Relaxed structures: Ti6MoCo5

In Ti6MoCo5, one Co atom in 15 (site 2 of 3) was replaced by Al or Ir. All runs used one cell of 36 atoms, in which the atoms and the lattice relaxed.

Ti6MoCo5 (C2/m), relaxed in r2SCAN (doubtful: the cells may be in different spin or electronic states, so their differences needn't come from the stated change):
{"group": "C2/m", "cell": {"a": 4.2, "b": 12.602, "c": 6.026, "beta": 90.02}, "sites": [["Co", "2d", 0, 0.5, 0.5], ["Co", "4g", 0, 0.1711, 0], ["Co", "4h", 0, 0.1667, 0.5], ["Mo", "2b", 0, 0.5, 0], ["Ti", "4i", 0, 0, 0.7453], ["Ti", "8j", 0, 0.3315, 0.2528]]}

Ti6MoCo5 (C2/m), relaxed in PBEsol:
{"group": "C2/m", "cell": {"a": 4.177, "b": 12.524, "c": 5.977, "beta": 90.04}, "sites": [["Co", "2d", 0, 0.5, 0.5], ["Co", "4g", 0, 0.1706, 0], ["Co", "4h", 0, 0.1668, 0.5], ["Mo", "2b", 0, 0.5, 0], ["Ti", "4i", 0, 0, 0.2546], ["Ti", "8j", 0, 0.3314, 0.7472]]}

Ti6MoCo5 (C2/m), relaxed in HSE06 (doubtful: the cells may be in different spin or electronic states, so their differences needn't come from the stated change):
{"group": "C2/m", "cell": {"a": 4.15, "b": 12.458, "c": 6.123, "beta": 90.05}, "sites": [["Co", "2d", 0, 0.5, 0.5], ["Co", "4g", 0, 0.1718, 0], ["Co", "4h", 0, 0.1669, 0.5], ["Mo", "2b", 0, 0.5, 0], ["Ti", "4i", 0, 0, 0.2521], ["Ti", "8j", 0, 0.3311, 0.7497]]}

Al substituting for Co (site 2 of 3) in Ti6MoCo5 (C2/m), 1 in 15, spin-polarized, relaxed in r2SCAN (doubtful: the cells may be in different spin or electronic states, so their differences needn't come from the stated change):
36
Lattice="4.2769 0 -6.0588 -6.416 -6.4102 -0.0004 -6.416 6.4102 -0.0004" pbc="T T T"
Co -2.13 -4.237 -6.057
Mo 2.12 0.02 -6.058
Co -2.124 4.23 -6.058
Ti -4.228 -4.251 -4.506
Ti -6.418 -2.102 -4.504
Ti -2.136 -2.149 -4.538
Ti 0.001 -0.057 -4.476
Ti -8.558 0.004 -4.527
Ti -4.276 0.004 -4.543
Ti -6.416 2.152 -4.545
Ti -2.19 2.158 -4.505
Ti -4.279 4.257 -4.546
Co 0.011 2.142 -3.072
Co -2.139 -4.267 -3.03
Co -8.555 -2.12 -3.03
Co -4.273 -2.146 -3.033
Co -10.683 0.002 -3.026
Co -6.427 0.002 -3.034
Co -2.139 -0.01 -3.03
Co -4.288 2.142 -2.987
Co -6.421 4.264 -3.027
Ti -4.279 -0.057 -1.584
Ti -6.466 2.159 -1.554
Ti -2.088 2.158 -1.555
Ti -4.276 4.308 -1.555
Ti -4.278 -4.258 -1.514
Ti -6.415 -2.153 -1.514
Ti -2.141 -2.149 -1.522
Ti -8.552 0.004 -1.533
Ti -0.001 0.004 -1.517
Co -8.57 -2.18 -0.002
Co -4.277 -2.174 0
Mo -10.693 0.014 -0.001
Mo -6.397 0.02 -0.001
Al -4.277 2.092 0
Co -8.564 2.173 -0.003

Al substituting for Co (site 2 of 3) in Ti6MoCo5 (C2/m), 1 in 15, spin-polarized, relaxed in PBEsol:
36
Lattice="4.2037 0 -5.9966 -6.304 -6.2982 0.0011 -6.304 6.2982 0.0011" pbc="T T T"
Co -4.216 2.15 -5.983
Co -2.084 4.138 -5.993
Ti -4.146 -4.17 -4.45
Ti -2.098 -2.118 -4.484
Ti -8.408 0.005 -4.469
Ti -4.201 0.005 -4.487
Ti -6.306 2.124 -4.489
Ti -4.202 4.18 -4.493
Ti -6.304 -2.067 -4.439
Ti 0.004 -0.062 -4.414
Ti -2.155 2.126 -4.446
Co 0.022 2.113 -3.055
Co -2.101 -4.193 -2.998
Co -8.405 -2.069 -2.996
Co -4.191 -2.109 -3.001
Co -10.49 0.004 -2.986
Co -6.32 0.004 -3.007
Co -2.101 -0.024 -2.998
Co -6.314 4.189 -2.993
Co -4.224 2.113 -2.94
Ti -4.206 -0.062 -1.581
Ti -4.202 4.231 -1.555
Ti -4.199 -4.174 -1.505
Ti -6.303 -2.118 -1.501
Ti -2.104 -2.118 -1.511
Ti -8.402 0.005 -1.524
Ti 0 0.005 -1.508
Ti -6.359 2.128 -1.544
Ti -2.047 2.126 -1.549
Co -6.29 -4.148 -0.011
Co -8.422 -2.16 -0.001
Co -4.203 -2.154 0.001
Mo -10.507 0.011 0.002
Mo -6.293 0.013 0.001
Mo -2.113 0.013 0.001
Al -4.203 2.062 0.001

Al substituting for Co (site 2 of 3) in Ti6MoCo5 (C2/m), 1 in 15, spin-polarized, relaxed in HSE06 (doubtful: the cells may be in different spin or electronic states, so their differences needn't come from the stated change):
36
Lattice="4.3197 0 -6.1107 -6.4802 -6.4744 -0.0005 -6.4802 6.4744 -0.0005" pbc="T T T"
Co -2.153 -4.294 -6.108
Co -2.151 4.29 -6.108
Ti -2.16 -2.16 -4.58
Ti -6.482 -2.117 -4.555
Ti -8.644 0.003 -4.578
Ti -4.318 0.004 -4.591
Ti -6.479 2.165 -4.584
Ti -4.321 4.309 -4.583
Ti -4.271 -4.304 -4.55
Ti 0.001 -0.061 -4.527
Ti -2.211 2.171 -4.545
Co -2.16 -4.311 -3.056
Co -4.318 -2.168 -3.06
Co -8.641 -2.145 -3.056
Co -10.792 0.002 -3.054
Co -6.489 0.002 -3.059
Co -2.16 -0.003 -3.056
Co 0.008 2.16 -3.097
Co -6.482 4.307 -3.052
Co -4.328 2.16 -3.014
Ti -4.322 -0.061 -1.585
Ti -6.53 2.17 -1.562
Ti -2.109 2.171 -1.566
Ti -4.319 4.357 -1.557
Ti -4.322 -4.31 -1.528
Ti -6.48 -2.166 -1.528
Ti -2.161 -2.16 -1.531
Ti -8.637 0.003 -1.534
Ti -0.003 0.004 -1.521
Co -8.65 -2.184 -0.004
Co -4.32 -2.182 0
Mo -10.8 0.013 -0.001
Mo -6.451 0.03 -0.001
Mo -2.189 0.03 0
Al -4.32 2.094 0
Co -8.648 2.181 -0.004

Ir substituting for Co (site 2 of 3) in Ti6MoCo5 (C2/m), 1 in 15, spin-polarized, relaxed in r2SCAN (doubtful: the cells may be in different spin or electronic states, so their differences needn't come from the stated change):
36
Lattice="4.2748 0 -6.0384 -6.4112 -6.4043 0.0007 -6.4112 6.4043 0.0007" pbc="T T T"
Co -2.135 -4.238 -6.034
Mo -2.144 -0.007 -6.036
Co -2.141 4.24 -6.036
Ti -4.243 -4.257 -4.505
Ti -2.138 -2.152 -4.521
Ti -6.411 -2.113 -4.497
Ti -8.547 -0.002 -4.51
Ti -4.275 0.001 -4.51
Ti 0.001 -0.028 -4.499
Ti -2.17 2.147 -4.505
Ti -6.409 2.15 -4.522
Ti -4.272 4.25 -4.526
Co -4.274 -6.396 -3.026
Co -6.405 -4.265 -3.031
Co -2.137 -4.265 -3.019
Co -4.273 -2.145 -3.019
Co -6.411 0.008 -3.011
Co -2.137 -0.003 -3.019
Co -4.28 2.139 -3.006
Co -6.412 4.259 -3.017
Co -2.137 4.262 -3.019
Ti -4.276 -4.254 -1.515
Ti -6.412 -2.154 -1.511
Ti -2.136 -2.152 -1.517
Ti -8.549 -0.002 -1.526
Ti -4.275 -0.028 -1.539
Ti 0.002 0.001 -1.527
Ti -6.442 2.148 -1.532
Ti -2.104 2.147 -1.532
Ti -4.273 4.291 -1.54
Co -8.543 -2.164 0
Co -4.274 -2.17 0
Mo -10.685 0.008 0.001
Mo -2.13 -0.007 -0.002
Co -8.55 2.166 -0.002
Ir -4.274 2.18 0

Ir substituting for Co (site 2 of 3) in Ti6MoCo5 (C2/m), 1 in 15, spin-polarized, relaxed in PBEsol:
36
Lattice="4.2065 0 -5.9682 -6.3074 -6.3038 0.0016 -6.3074 6.3038 0.0016" pbc="T T T"
Mo -2.113 -0.011 -5.965
Co -4.208 2.144 -5.96
Co -2.108 4.166 -5.965
Ti -2.103 -2.123 -4.46
Ti -6.307 2.124 -4.462
Ti -4.202 4.18 -4.468
Ti -4.167 -4.184 -4.444
Ti -6.307 -2.078 -4.429
Ti -8.408 -0.002 -4.447
Ti -4.206 0 -4.448
Ti 0.002 -0.034 -4.436
Ti -2.138 2.118 -4.442
Co -4.2 -6.292 -2.987
Co -6.295 -4.199 -2.997
Co -2.102 -4.201 -2.983
Co -4.204 -2.112 -2.985
Co -6.311 0.011 -2.977
Co -2.102 -0.009 -2.983
Co -4.216 2.105 -2.967
Co -6.306 4.191 -2.98
Co -2.102 4.2 -2.983
Ti -4.204 -4.179 -1.502
Ti -6.309 -2.124 -1.496
Ti -2.1 -2.123 -1.506
Ti -8.41 -0.002 -1.516
Ti -4.206 -0.034 -1.53
Ti 0.002 0 -1.518
Ti -6.344 2.12 -1.52
Ti -2.065 2.118 -1.524
Ti -4.204 4.226 -1.535
Co -6.303 -4.159 -0.004
Co -4.205 -2.15 0.001
Co -8.403 -2.138 0.001
Mo -10.512 0.011 0.003
Mo -2.091 -0.011 -0.001
Ir -4.205 2.144 0.001
